Relaxed structures from a DFT study of S substituting for Ni at the (110) twin boundary in MnP-type NiSi

They can include metastable forms and reference structures, such as a clean host or a free molecule. Learned potentials proposed many of the starting structures, and made any amorphous part.

A slab (71 Ni, 1 S and 72 Si atoms), relaxed in r2SCAN with the first 24 atoms held:
144
Lattice="5.5689 6.1081 0 -5.5689 6.1081 0 0 0 37.12" pbc="T T F"
Si -1.821 2.359 17.306
Si -1.821 8.467 17.306
Ni 0.339 1.717 17.931
Ni -2.386 4.613 17.909
Ni 3.183 4.613 17.909
Ni 0.339 7.825 17.931
Si 1.032 3.9 18.268
Si 1.032 10.008 18.268
Si -3.737 6.305 18.835
Si 1.832 6.305 18.835
Ni -0.304 5.476 19.248
Ni -3.089 8.527 19.225
Ni 2.48 8.527 19.225
Ni -0.304 11.584 19.248
Si -0.96 3.261 19.644
Si -0.96 9.369 19.644
Si -1.754 6.962 20.218
Si 3.815 6.962 20.218
Ni -2.452 4.786 20.535
Ni 3.117 4.786 20.535
Ni 0.395 1.574 20.56
Ni 0.395 7.682 20.56
Si -4.607 5.432 21.175
Si 0.962 5.431 21.175
S 2.327 6.171 5.601
Si 3.85 7.709 6.347
Si -1.622 5.716 6.577
Ni 0.335 0.826 6.905
Ni 0.453 6.743 6.856
Ni -2.472 3.634 6.972
Si 1.193 2.822 7.245
Si 0.868 8.979 7.17
Si 1.929 5.137 7.503
Si -3.897 5.259 7.511
Ni -0.248 4.492 8.079
Ni -3.033 7.337 8.087
Ni -0.365 10.656 8.215
Ni 2.411 7.599 8.299
Si 4.555 6.739 8.594
Si -0.874 6.796 8.653
Si -1.899 9.145 8.895
Si -1.728 3.064 9.017
Ni -2.423 5.262 9.435
Ni 0.391 2.307 9.467
Ni 3.088 5.264 9.453
Ni 0.352 8.469 9.527
Si 0.933 4.566 10.011
Si 0.99 10.671 9.989
Si -3.664 6.986 10.347
Si 1.85 6.974 10.431
Ni 5.238 6.241 10.828
Ni 2.445 3.141 10.914
Ni -0.343 6.274 10.885
Ni 2.486 9.228 10.881
Si -0.893 2.375 11.398
Si -0.966 8.527 11.382
Si -1.855 4.849 11.747
Si 3.707 4.859 11.757
Ni 0.35 10.212 12.234
Ni 0.352 4.102 12.262
Ni -2.442 7.097 12.321
Ni 3.146 7.104 12.343
Si -4.639 6.365 12.759
Si 0.94 6.374 12.789
Si 1.86 2.698 13.18
Si 1.859 8.817 13.162
Ni -0.322 1.975 13.682
Ni -3.118 4.957 13.692
Ni 2.457 4.962 13.705
Ni -0.333 8.087 13.669
Si -0.931 4.236 14.147
Si -0.92 10.343 14.14
Si -1.839 6.659 14.599
Si 3.738 6.656 14.61
Ni -5.214 5.938 15.034
Ni 0.35 5.937 15.041
Ni -2.433 2.81 15.072
Ni -2.428 8.923 15.078
Si 0.948 2.058 15.616
Si 0.94 8.163 15.611
Si -3.677 4.533 15.963
Si 1.89 4.534 15.968
Ni -0.32 3.79 16.375
Ni -0.318 9.901 16.374
Ni -3.122 6.759 16.518
Ni 2.446 6.761 16.519
Si -0.887 6.077 17.001
Si 4.685 6.075 17.001
Si 1.897 3.034 21.467
Si 1.897 9.142 21.468
Ni -0.342 3.724 21.957
Ni -0.342 9.832 21.956
Ni -3.105 6.86 22.112
Ni 2.463 6.86 22.112
Si -0.892 1.495 22.507
Si -0.891 7.603 22.507
Si -1.838 5.129 22.864
Si 3.731 5.129 22.864
Ni -2.435 2.901 23.431
Ni -5.216 5.883 23.407
Ni 0.353 5.883 23.407
Ni -2.436 9.01 23.431
Si 0.953 3.627 23.864
Si 0.953 9.736 23.863
Si -3.718 7.315 24.341
Si 1.851 7.315 24.341
Ni -0.333 1.935 24.758
Ni -3.113 5.061 24.792
Ni 2.456 5.061 24.791
Ni -0.333 8.043 24.758
Si -0.927 5.798 25.323
Si 4.642 5.798 25.323
Si -1.86 3.339 25.685
Si -1.86 9.447 25.685
Ni 0.35 4.076 26.116
Ni 0.35 10.184 26.116
Ni -2.436 7.199 26.231
Ni 3.133 7.199 26.231
Si 0.908 1.816 26.721
Si 0.909 7.924 26.721
Si -3.727 5.486 27.081
Si 1.842 5.486 27.081
Ni 2.44 3.238 27.599
Ni -0.316 6.191 27.612
Ni 5.252 6.19 27.611
Ni 2.44 9.346 27.599
Si -0.971 3.975 27.994
Si -0.97 10.083 27.994
Si -1.795 7.628 28.52
Si 3.774 7.628 28.52
Ni 0.311 2.348 28.911
Ni -2.43 5.445 28.911
Ni 3.139 5.445 28.911
Ni 0.311 8.456 28.911
Si -4.503 6.295 29.511
Si 1.068 6.295 29.512
Si 1.75 3.905 29.875
Si 1.75 10.013 29.874
Ni -0.297 4.686 30.008
Ni -0.297 10.793 30.009
Ni -3.199 7.904 30.16
Ni 2.37 7.905 30.16
Si -1.511 3.046 30.622
Si -1.511 9.153 30.623

A slab (72 Ni and 72 Si atoms), relaxed in r2SCAN with the first 24 atoms held:
144
Lattice="5.5689 6.1081 0 -5.5689 6.1081 0 0 0 37.12" pbc="T T F"
Si -1.821 2.359 17.306
Si -1.821 8.467 17.306
Ni 0.339 1.717 17.931
Ni -2.386 4.613 17.909
Ni 3.183 4.613 17.909
Ni 0.339 7.825 17.931
Si 1.032 3.9 18.268
Si 1.032 10.008 18.268
Si -3.737 6.305 18.835
Si 1.832 6.305 18.835
Ni -0.304 5.476 19.248
Ni -3.089 8.527 19.225
Ni 2.48 8.527 19.225
Ni -0.304 11.584 19.248
Si -0.96 3.261 19.644
Si -0.96 9.369 19.644
Si -1.754 6.962 20.218
Si 3.815 6.962 20.218
Ni -2.452 4.786 20.535
Ni 3.117 4.786 20.535
Ni 0.395 1.574 20.56
Ni 0.395 7.682 20.56
Si -4.607 5.432 21.175
Si 0.962 5.431 21.175
Ni 2.212 7.574 5.895
Si -1.269 1.981 6.253
Si -1.685 5.752 6.573
Ni -2.47 3.677 6.947
Ni 0.246 6.777 6.931
Ni 0.464 0.92 6.962
Si 0.902 8.991 7.119
Si 1.311 2.95 7.254
Si 1.875 5.348 7.355
Si -3.891 5.278 7.572
Ni -0.289 4.481 8.077
Ni -3.004 7.381 8.133
Ni -0.364 10.664 8.183
Ni 2.4 7.537 8.282
Si 4.565 6.747 8.555
Si -0.921 6.756 8.768
Si -1.882 9.171 8.925
Si -1.759 3.032 9.002
Ni 3.086 5.275 9.42
Ni 0.392 2.324 9.466
Ni -2.451 5.245 9.48
Ni 0.346 8.468 9.502
Si 0.943 4.584 9.961
Si 0.955 10.671 10.001
Si -3.678 6.999 10.367
Si 1.853 6.981 10.413
Ni 5.233 6.26 10.829
Ni 2.442 3.165 10.923
Ni -0.337 6.264 10.927
Ni 2.47 9.235 10.892
Si -0.9 2.389 11.383
Si -0.964 8.53 11.375
Si 3.709 4.873 11.744
Si -1.859 4.843 11.768
Ni 0.346 10.216 12.244
Ni 0.349 4.107 12.25
Ni -2.443 7.103 12.333
Ni 3.145 7.111 12.329
Si -4.639 6.367 12.761
Si 0.951 6.378 12.8
Si 1.853 2.703 13.177
Si 1.86 8.818 13.168
Ni -0.325 1.978 13.675
Ni -3.12 4.959 13.699
Ni 2.457 4.958 13.695
Ni -0.33 8.088 13.667
Si -0.925 4.237 14.149
Si -0.926 10.344 14.142
Si -1.835 6.657 14.603
Si 3.735 6.659 14.603
Ni -5.216 5.937 15.034
Ni 0.353 5.939 15.046
Ni -2.431 2.813 15.075
Ni -2.429 8.921 15.074
Si 0.945 2.057 15.612
Si 0.941 8.164 15.611
Si -3.679 4.534 15.966
Si 1.893 4.533 15.965
Ni -0.319 3.79 16.378
Ni -0.319 9.9 16.375
Ni -3.123 6.76 16.519
Ni 2.447 6.761 16.518
Si -0.888 6.077 17.003
Si 4.684 6.076 17
Si 1.898 3.034 21.467
Si 1.897 9.143 21.468
Ni -0.342 3.723 21.956
Ni -0.342 9.832 21.956
Ni -3.106 6.86 22.112
Ni 2.463 6.86 22.112
Si -0.892 1.494 22.506
Si -0.892 7.603 22.507
Si -1.838 5.129 22.864
Si 3.731 5.129 22.864
Ni -2.436 2.901 23.431
Ni -5.216 5.883 23.407
Ni 0.353 5.883 23.407
Ni -2.436 9.009 23.431
Si 0.953 3.628 23.864
Si 0.953 9.736 23.864
Si -3.719 7.315 24.341
Si 1.85 7.315 24.341
Ni -0.333 1.935 24.758
Ni -3.113 5.061 24.791
Ni 2.456 5.061 24.791
Ni -0.333 8.043 24.758
Si -0.927 5.798 25.323
Si 4.642 5.798 25.323
Si -1.86 3.339 25.685
Si -1.86 9.447 25.685
Ni 0.35 4.076 26.117
Ni 0.35 10.184 26.116
Ni -2.436 7.199 26.231
Ni 3.133 7.199 26.231
Si 0.909 1.816 26.721
Si 0.908 7.925 26.721
Si -3.727 5.487 27.081
Si 1.842 5.487 27.081
Ni 2.439 3.238 27.599
Ni -0.316 6.191 27.611
Ni 5.252 6.191 27.611
Ni 2.439 9.346 27.599
Si -0.971 3.975 27.994
Si -0.971 10.083 27.993
Si -1.795 7.628 28.52
Si 3.774 7.628 28.52
Ni 0.311 2.349 28.91
Ni -2.43 5.445 28.911
Ni 3.139 5.445 28.911
Ni 0.311 8.457 28.91
Si -4.502 6.296 29.512
Si 1.067 6.296 29.512
Si 1.749 3.905 29.875
Si 1.75 10.013 29.874
Ni -0.298 4.686 30.008
Ni -0.297 10.794 30.007
Ni -3.199 7.905 30.16
Ni 2.37 7.905 30.16
Si -1.511 3.046 30.622
Si -1.512 9.155 30.623

A slab (71 Ni, 1 S and 72 Si atoms), relaxed in r2SCAN with the first 24 atoms held:
144
Lattice="5.5689 6.1081 0 -5.5689 6.1081 0 0 0 37.12" pbc="T T F"
Si -1.821 2.359 17.306
Si -1.821 8.467 17.306
Ni 0.339 1.717 17.931
Ni -2.386 4.613 17.909
Ni 3.183 4.613 17.909
Ni 0.339 7.825 17.931
Si 1.032 3.9 18.268
Si 1.032 10.008 18.268
Si -3.737 6.305 18.835
Si 1.832 6.305 18.835
Ni -0.304 5.476 19.248
Ni -3.089 8.527 19.225
Ni 2.48 8.527 19.225
Ni -0.304 11.584 19.248
Si -0.96 3.261 19.644
Si -0.96 9.369 19.644
Si -1.754 6.962 20.218
Si 3.815 6.962 20.218
Ni -2.452 4.786 20.535
Ni 3.117 4.786 20.535
Ni 0.395 1.574 20.56
Ni 0.395 7.682 20.56
Si -4.607 5.432 21.175
Si 0.962 5.431 21.175
Si -1.678 5.713 6.491
Si 3.891 5.713 6.491
Ni 0.268 0.664 6.888
Ni -2.466 3.626 6.943
Ni 3.103 3.626 6.943
Ni 0.268 6.772 6.888
Si 0.973 2.781 7.089
Si 0.973 8.89 7.089
Si -3.854 5.217 7.542
Si 1.715 5.217 7.542
Ni -3.096 7.354 8.02
Ni 2.473 7.354 8.02
Ni -0.346 4.446 8.071
Ni -0.346 10.554 8.071
Si -0.966 6.738 8.692
Si 4.603 6.738 8.692
Si -1.859 2.967 8.978
Si -1.859 9.075 8.978
Ni 0.361 2.299 9.464
Ni -2.452 5.242 9.476
Ni 3.117 5.242 9.476
Ni 0.361 8.407 9.463
Si 0.935 4.534 9.973
Si 0.935 10.642 9.973
Si -3.68 6.991 10.336
Si 1.889 6.991 10.336
Ni 2.45 3.128 10.918
Ni -0.332 6.239 10.873
Ni 5.237 6.239 10.873
Ni 2.45 9.236 10.918
Si -0.926 2.393 11.379
Si -0.926 8.501 11.379
Si -1.857 4.842 11.763
Si 3.712 4.842 11.763
Ni 0.348 4.102 12.25
Ni -2.437 7.093 12.316
Ni 3.131 7.093 12.316
Ni 0.348 10.211 12.251
Si -4.627 6.368 12.77
Si 0.942 6.368 12.77
Si 1.857 2.696 13.176
Si 1.857 8.804 13.176
Ni -0.328 1.973 13.664
Ni -3.115 4.957 13.698
Ni 2.454 4.957 13.698
Ni -0.329 8.081 13.664
Si -0.923 4.231 14.151
Si -0.923 10.339 14.151
Si -1.835 6.656 14.597
Si 3.735 6.656 14.597
Ni -5.215 5.935 15.037
Ni 0.354 5.936 15.037
Ni -2.43 2.81 15.074
Ni -2.43 8.918 15.074
Si 0.942 2.055 15.608
Si 0.942 8.164 15.608
Si -3.677 4.532 15.966
Si 1.892 4.532 15.966
Ni -0.319 3.79 16.38
Ni -0.319 9.899 16.38
Ni -3.121 6.759 16.514
Ni 2.448 6.758 16.513
Si -0.886 6.076 16.999
Si 4.683 6.076 17
Si 1.899 3.036 21.469
Si 1.897 9.143 21.467
Ni -0.342 3.726 21.954
Ni -0.341 9.832 21.957
Ni -3.109 6.867 22.112
Ni 2.461 6.862 22.118
Si -0.896 1.501 22.509
Si -0.896 7.605 22.506
Si -1.84 5.133 22.855
Si 3.734 5.132 22.854
Ni -2.436 2.908 23.434
Ni -5.219 5.89 23.406
Ni 0.353 5.886 23.408
Ni -2.433 9.019 23.439
Si 0.954 3.63 23.858
Si 0.959 9.743 23.858
Si -3.736 7.332 24.33
Si 1.857 7.318 24.351
Ni -0.329 8.06 24.749
Ni -0.343 1.949 24.765
Ni -3.115 5.073 24.783
Ni 2.46 5.068 24.777
Si -0.938 5.812 25.309
Si 4.65 5.809 25.323
Si -1.872 3.35 25.692
Si -1.824 9.485 25.708
Ni 0.335 4.1 26.111
Ni 0.365 10.21 26.112
Ni -2.446 7.21 26.192
Ni 3.148 7.196 26.261
Si 0.912 1.862 26.732
Si 0.913 7.949 26.71
Si 1.836 5.495 27.034
Si -3.715 5.504 27.089
Ni 2.438 3.3 27.591
Ni -0.328 6.196 27.614
Ni 5.287 6.226 27.64
Ni 2.444 9.367 27.607
Si -0.962 3.983 28.027
Si -0.864 10.117 28.126
Si -1.816 7.735 28.33
Si 3.833 7.68 28.509
Ni 3.166 5.512 28.832
Ni 0.29 8.336 28.933
Ni 0.375 2.398 29.018
Ni -2.512 5.403 29.002
Si 1.134 6.225 29.484
Si -4.571 6.356 29.595
Si 1.915 3.887 29.938
Si 1.578 9.904 29.958
Ni -0.295 4.682 30.074
Ni -3.009 7.847 30.141
Ni 2.397 7.876 30.137
Si -1.09 6.741 30.508
Si -1.461 2.974 30.651
S 0.561 11.217 31.329

A slab (71 Ni, 1 S and 72 Si atoms), relaxed in r2SCAN with the first 24 atoms held:
144
Lattice="5.5689 6.1081 0 -5.5689 6.1081 0 0 0 37.12" pbc="T T F"
Si -1.821 2.359 17.306
Si -1.821 8.467 17.306
Ni 0.339 1.717 17.931
Ni -2.386 4.613 17.909
Ni 3.183 4.613 17.909
Ni 0.339 7.825 17.931
Si 1.032 3.9 18.268
Si 1.032 10.008 18.268
Si -3.737 6.305 18.835
Si 1.832 6.305 18.835
Ni -0.304 5.476 19.248
Ni -3.089 8.527 19.225
Ni 2.48 8.527 19.225
Ni -0.304 11.584 19.248
Si -0.96 3.261 19.644
Si -0.96 9.369 19.644
Si -1.754 6.962 20.218
Si 3.815 6.962 20.218
Ni -2.452 4.786 20.535
Ni 3.117 4.786 20.535
Ni 0.395 1.574 20.56
Ni 0.395 7.682 20.56
Si -4.607 5.432 21.175
Si 0.962 5.431 21.175
Si -1.679 5.716 6.491
Si 3.89 5.716 6.492
Ni 0.267 0.667 6.888
Ni -2.467 3.628 6.943
Ni 3.102 3.628 6.943
Ni 0.267 6.775 6.889
Si 0.971 2.784 7.089
Si 0.972 8.892 7.089
Si -3.855 5.219 7.543
Si 1.713 5.219 7.542
Ni -3.098 7.357 8.02
Ni 2.472 7.356 8.02
Ni -0.348 4.449 8.071
Ni -0.347 10.557 8.071
Si -0.967 6.74 8.692
Si 4.602 6.74 8.692
Si -1.86 2.969 8.978
Si -1.86 9.078 8.978
Ni 0.36 2.301 9.464
Ni -2.453 5.244 9.476
Ni 3.116 5.245 9.475
Ni 0.36 8.409 9.463
Si 0.934 4.536 9.973
Si 0.934 10.644 9.973
Si -3.681 6.994 10.336
Si 1.888 6.994 10.336
Ni 2.45 3.13 10.918
Ni -0.332 6.242 10.873
Ni 5.237 6.242 10.873
Ni 2.449 9.238 10.918
Si -0.927 2.395 11.379
Si -0.926 8.503 11.379
Si -1.858 4.844 11.763
Si 3.711 4.844 11.763
Ni 0.347 4.104 12.251
Ni -2.438 7.095 12.316
Ni 3.131 7.095 12.316
Ni 0.348 10.213 12.251
Si -4.627 6.37 12.77
Si 0.942 6.37 12.77
Si 1.856 2.697 13.176
Si 1.856 8.806 13.177
Ni -0.329 1.974 13.664
Ni -3.116 4.958 13.698
Ni 2.453 4.958 13.698
Ni -0.329 8.082 13.664
Si -0.924 4.232 14.151
Si -0.924 10.341 14.151
Si -1.835 6.658 14.597
Si 3.734 6.657 14.597
Ni -5.216 5.937 15.037
Ni 0.353 5.936 15.037
Ni -2.431 2.811 15.075
Ni -2.431 8.919 15.074
Si 0.941 2.056 15.608
Si 0.942 8.164 15.608
Si -3.678 4.533 15.966
Si 1.891 4.532 15.966
Ni -0.319 3.792 16.379
Ni -0.319 9.899 16.38
Ni -3.122 6.76 16.513
Ni 2.447 6.759 16.514
Si -0.887 6.076 16.999
Si 4.683 6.076 17
Si 1.896 3.036 21.465
Si 1.898 9.143 21.464
Ni -0.346 3.727 21.948
Ni -0.337 9.83 21.958
Ni -3.107 6.862 22.11
Ni 2.466 6.859 22.124
Si -0.886 1.497 22.513
Si -0.895 7.602 22.503
Si 3.738 5.128 22.85
Si -1.841 5.131 22.863
Ni -2.431 2.906 23.423
Ni -5.213 5.887 23.419
Ni 0.348 5.89 23.409
Ni -2.433 9.012 23.428
Si 0.955 3.622 23.844
Si 0.966 9.74 23.858
Si -3.706 7.321 24.343
Si 1.847 7.331 24.353
Ni -0.336 8.063 24.748
Ni -0.324 1.927 24.773
Ni -3.111 5.068 24.8
Ni 2.45 5.079 24.757
Si -0.934 5.82 25.324
Si 4.627 5.809 25.325
Si -1.85 3.341 25.667
Si -1.853 9.481 25.688
Ni 0.356 4.079 26.077
Ni 0.359 10.225 26.104
Ni -2.425 7.23 26.236
Ni 3.119 7.194 26.265
Si 0.945 1.856 26.737
Si 0.872 7.974 26.728
Si 1.773 5.508 27.013
Si -3.707 5.52 27.105
Ni 2.47 3.255 27.641
Ni -0.361 6.24 27.615
Ni 5.291 6.244 27.602
Ni 2.44 9.388 27.551
Si -0.941 4.013 27.975
Si -0.929 10.08 28.022
Si 3.806 7.752 28.456
Si -1.909 7.615 28.587
Ni 3.178 5.576 28.723
Ni 0.296 8.42 28.927
Ni 0.368 2.343 28.96
Ni -2.461 5.409 28.981
Si 1.061 6.299 29.494
Si -4.49 6.341 29.593
Si 1.874 3.919 29.797
Si 1.673 9.946 29.887
Ni -0.211 4.648 29.994
Ni -0.404 10.79 30.1
Ni 2.449 7.787 30.244
Si -1.565 3.142 30.539
Si 3.693 6.067 31.026
S 3.312 3.892 31.445

A slab (72 Ni and 72 Si atoms), relaxed in r2SCAN with the first 24 atoms held:
144
Lattice="5.5689 6.1081 0 -5.5689 6.1081 0 0 0 37.12" pbc="T T F"
Si -1.821 2.359 17.306
Si -1.821 8.467 17.306
Ni 0.339 1.717 17.931
Ni -2.386 4.613 17.909
Ni 3.183 4.613 17.909
Ni 0.339 7.825 17.931
Si 1.032 3.9 18.268
Si 1.032 10.008 18.268
Si -3.737 6.305 18.835
Si 1.832 6.305 18.835
Ni -0.304 5.476 19.248
Ni -3.089 8.527 19.225
Ni 2.48 8.527 19.225
Ni -0.304 11.584 19.248
Si -0.96 3.261 19.644
Si -0.96 9.369 19.644
Si -1.754 6.962 20.218
Si 3.815 6.962 20.218
Ni -2.452 4.786 20.535
Ni 3.117 4.786 20.535
Ni 0.395 1.574 20.56
Ni 0.395 7.682 20.56
Si -4.607 5.432 21.175
Si 0.962 5.431 21.175
Si -1.679 5.717 6.491
Si 3.89 5.717 6.491
Ni 0.267 0.667 6.888
Ni -2.466 3.629 6.942
Ni 3.102 3.629 6.942
Ni 0.267 6.776 6.888
Si 0.972 2.785 7.089
Si 0.972 8.893 7.089
Si -3.855 5.22 7.542
Si 1.714 5.22 7.543
Ni -3.097 7.357 8.021
Ni 2.472 7.357 8.02
Ni -0.347 4.45 8.071
Ni -0.347 10.558 8.071
Si -0.967 6.741 8.691
Si 4.603 6.741 8.691
Si -1.86 2.97 8.978
Si -1.86 9.079 8.978
Ni 0.361 2.302 9.464
Ni -2.452 5.245 9.476
Ni 3.117 5.245 9.476
Ni 0.361 8.41 9.463
Si 0.935 4.537 9.973
Si 0.935 10.645 9.973
Si -3.681 6.994 10.336
Si 1.888 6.994 10.336
Ni 2.45 3.131 10.918
Ni -0.332 6.242 10.872
Ni 5.237 6.242 10.872
Ni 2.45 9.239 10.918
Si -0.926 2.395 11.378
Si -0.926 8.503 11.379
Si -1.858 4.845 11.763
Si 3.712 4.845 11.763
Ni 0.348 4.105 12.251
Ni -2.438 7.096 12.316
Ni 3.131 7.096 12.316
Ni 0.348 10.213 12.25
Si -4.627 6.37 12.77
Si 0.942 6.371 12.77
Si 1.856 2.698 13.176
Si 1.856 8.806 13.176
Ni -0.329 1.975 13.664
Ni -3.116 4.959 13.698
Ni 2.453 4.959 13.698
Ni -0.329 8.083 13.665
Si -0.924 4.233 14.151
Si -0.924 10.341 14.15
Si -1.835 6.658 14.597
Si 3.734 6.658 14.597
Ni -5.215 5.937 15.036
Ni 0.353 5.937 15.036
Ni -2.43 2.811 15.074
Ni -2.431 8.919 15.074
Si 0.941 2.056 15.608
Si 0.942 8.164 15.608
Si -3.678 4.533 15.966
Si 1.891 4.533 15.966
Ni -0.319 3.792 16.38
Ni -0.319 9.899 16.378
Ni -3.122 6.759 16.513
Ni 2.447 6.76 16.513
Si -0.886 6.076 17
Si 4.683 6.076 16.999
Si 1.9 3.035 21.471
Si 1.893 9.145 21.458
Ni -0.348 9.835 21.943
Ni -0.335 3.721 21.964
Ni -3.102 6.859 22.113
Ni 2.462 6.859 22.115
Si -0.892 1.49 22.505
Si -0.889 7.607 22.511
Si -1.831 5.13 22.866
Si 3.727 5.127 22.866
Ni -2.434 2.902 23.411
Ni -5.214 5.891 23.409
Ni 0.349 5.886 23.414
Ni -2.428 9.013 23.433
Si 0.96 9.727 23.835
Si 0.956 3.631 23.877
Si -3.686 7.315 24.348
Si 1.849 7.319 24.348
Ni -0.326 1.934 24.75
Ni -3.113 5.064 24.778
Ni 2.445 5.061 24.801
Ni -0.327 8.043 24.768
Si -0.934 5.808 25.348
Si 4.635 5.811 25.316
Si -1.868 3.333 25.651
Si -1.821 9.477 25.685
Ni 0.381 10.212 26.068
Ni 0.317 4.063 26.15
Ni 3.099 7.178 26.241
Ni -2.404 7.241 26.275
Si 0.997 1.833 26.667
Si 0.869 7.961 26.757
Si -3.716 5.524 27.079
Si 1.74 5.512 27.07
Ni 2.403 9.416 27.526
Ni 2.518 3.291 27.597
Ni 5.286 6.237 27.569
Ni -0.407 6.307 27.692
Si -1.055 4.107 28.019
Si -0.845 10.073 27.998
Si 3.784 7.741 28.394
Ni 0.359 2.505 28.719
Ni 3.141 5.484 28.773
Si -1.805 7.734 28.91
Ni -2.518 5.519 29.015
Ni 0.484 8.396 29.039
Si -4.324 6.804 29.491
Si 0.976 6.185 29.596
Ni 0.675 10.822 29.575
Si 1.859 3.839 29.877
Si -3.075 3.463 29.963
Ni -0.333 4.433 30.15
Ni -1.506 9.68 30.12
Ni 2.732 7.396 30.291
Si 4.554 5.843 30.585
Si -0.866 2.317 30.773

A slab (71 Ni, 1 S and 72 Si atoms), relaxed in r2SCAN with the first 24 atoms held:
144
Lattice="5.5689 6.1081 0 -5.5689 6.1081 0 0 0 37.12" pbc="T T F"
Si -1.821 2.359 17.306
Si -1.821 8.467 17.306
Ni 0.339 1.717 17.931
Ni -2.386 4.613 17.909
Ni 3.183 4.613 17.909
Ni 0.339 7.825 17.931
Si 1.032 3.9 18.268
Si 1.032 10.008 18.268
Si -3.737 6.305 18.835
Si 1.832 6.305 18.835
Ni -0.304 5.476 19.248
Ni -3.089 8.527 19.225
Ni 2.48 8.527 19.225
Ni -0.304 11.584 19.248
Si -0.96 3.261 19.644
Si -0.96 9.369 19.644
Si -1.754 6.962 20.218
Si 3.815 6.962 20.218
Ni -2.452 4.786 20.535
Ni 3.117 4.786 20.535
Ni 0.395 1.574 20.56
Ni 0.395 7.682 20.56
Si -4.607 5.432 21.175
Si 0.962 5.431 21.175
Si -1.678 5.718 6.491
Si 3.89 5.718 6.492
Ni 0.267 0.668 6.889
Ni -2.466 3.63 6.943
Ni 3.103 3.63 6.943
Ni 0.267 6.776 6.888
Si 0.972 2.786 7.088
Si 0.972 8.894 7.089
Si -3.855 5.221 7.543
Si 1.714 5.221 7.543
Ni -3.097 7.358 8.02
Ni 2.472 7.358 8.021
Ni -0.347 4.451 8.071
Ni -0.347 10.559 8.071
Si -0.966 6.742 8.692
Si 4.602 6.742 8.692
Si -1.859 2.971 8.978
Si -1.86 9.079 8.978
Ni 0.361 2.302 9.463
Ni -2.452 5.246 9.476
Ni 3.117 5.246 9.476
Ni 0.361 8.411 9.464
Si 0.935 4.538 9.974
Si 0.935 10.646 9.973
Si -3.68 6.995 10.336
Si 1.888 6.995 10.336
Ni 2.45 3.132 10.918
Ni -0.332 6.243 10.873
Ni 5.237 6.243 10.873
Ni 2.45 9.24 10.918
Si -0.926 2.396 11.378
Si -0.926 8.504 11.379
Si -1.857 4.846 11.763
Si 3.712 4.846 11.763
Ni 0.348 4.106 12.251
Ni -2.438 7.096 12.316
Ni 3.131 7.097 12.316
Ni 0.348 10.214 12.251
Si -4.626 6.371 12.77
Si 0.942 6.372 12.77
Si 1.856 2.699 13.176
Si 1.856 8.807 13.176
Ni -0.329 1.975 13.664
Ni -3.115 4.959 13.697
Ni 2.454 4.96 13.698
Ni -0.329 8.084 13.665
Si -0.923 4.233 14.151
Si -0.924 10.342 14.151
Si -1.835 6.658 14.597
Si 3.734 6.658 14.596
Ni -5.215 5.937 15.037
Ni 0.354 5.937 15.037
Ni -2.43 2.812 15.074
Ni -2.43 8.92 15.075
Si 0.942 2.057 15.608
Si 0.942 8.165 15.608
Si -3.677 4.533 15.965
Si 1.891 4.533 15.966
Ni -0.319 3.792 16.38
Ni -0.319 9.9 16.379
Ni -3.122 6.759 16.514
Ni 2.447 6.76 16.513
Si -0.886 6.076 17
Si 4.683 6.077 16.999
Si 1.894 3.034 21.47
Si 1.9 9.143 21.475
Ni -0.343 3.722 21.957
Ni -0.341 9.824 21.951
Ni -3.105 6.861 22.117
Ni 2.463 6.862 22.11
Si -0.894 1.498 22.515
Si -0.892 7.603 22.512
Si -1.834 5.13 22.862
Si 3.728 5.124 22.853
Ni -2.431 2.905 23.443
Ni -5.216 5.881 23.393
Ni 0.358 5.887 23.405
Ni -2.44 9.007 23.432
Si 0.937 3.62 23.871
Si 0.962 9.729 23.859
Si -3.731 7.318 24.347
Si 1.868 7.311 24.351
Ni -0.347 1.941 24.778
Ni -3.111 5.068 24.784
Ni 2.443 5.053 24.783
Ni -0.318 8.036 24.771
Si -0.925 5.777 25.312
Si 4.625 5.78 25.269
Si -1.89 3.342 25.733
Si -1.85 9.442 25.676
Ni 0.356 10.195 26.09
Ni 0.332 4.065 26.153
Ni -2.42 7.186 26.218
Ni 3.138 7.169 26.253
Si 0.936 1.846 26.737
Si 0.917 7.959 26.748
Si -3.699 5.475 27.096
Si 1.795 5.499 27.054
Ni 5.303 6.204 27.494
Ni 2.46 3.27 27.569
Ni -0.334 6.222 27.602
Ni 2.409 9.371 27.657
Si -0.95 10.091 27.975
Si -0.846 3.974 28.134
Si -1.528 1.718 28.368
Si -1.865 7.643 28.478
Ni 3.22 5.715 28.713
Ni -2.413 5.424 28.979
Ni 0.279 8.36 29.035
Si -4.669 6.239 29.499
Si 1.11 6.241 29.563
Si 1.56 10.026 29.901
Si 2.395 4.118 29.992
Ni -3.411 8.016 29.971
Ni 2.611 7.993 30.052
Ni -0.585 10.689 30.074
Ni 0.067 4.291 30.195
Si -1.385 8.68 30.724
S -1.064 2.41 31.162
Si -2.058 4.321 31.182
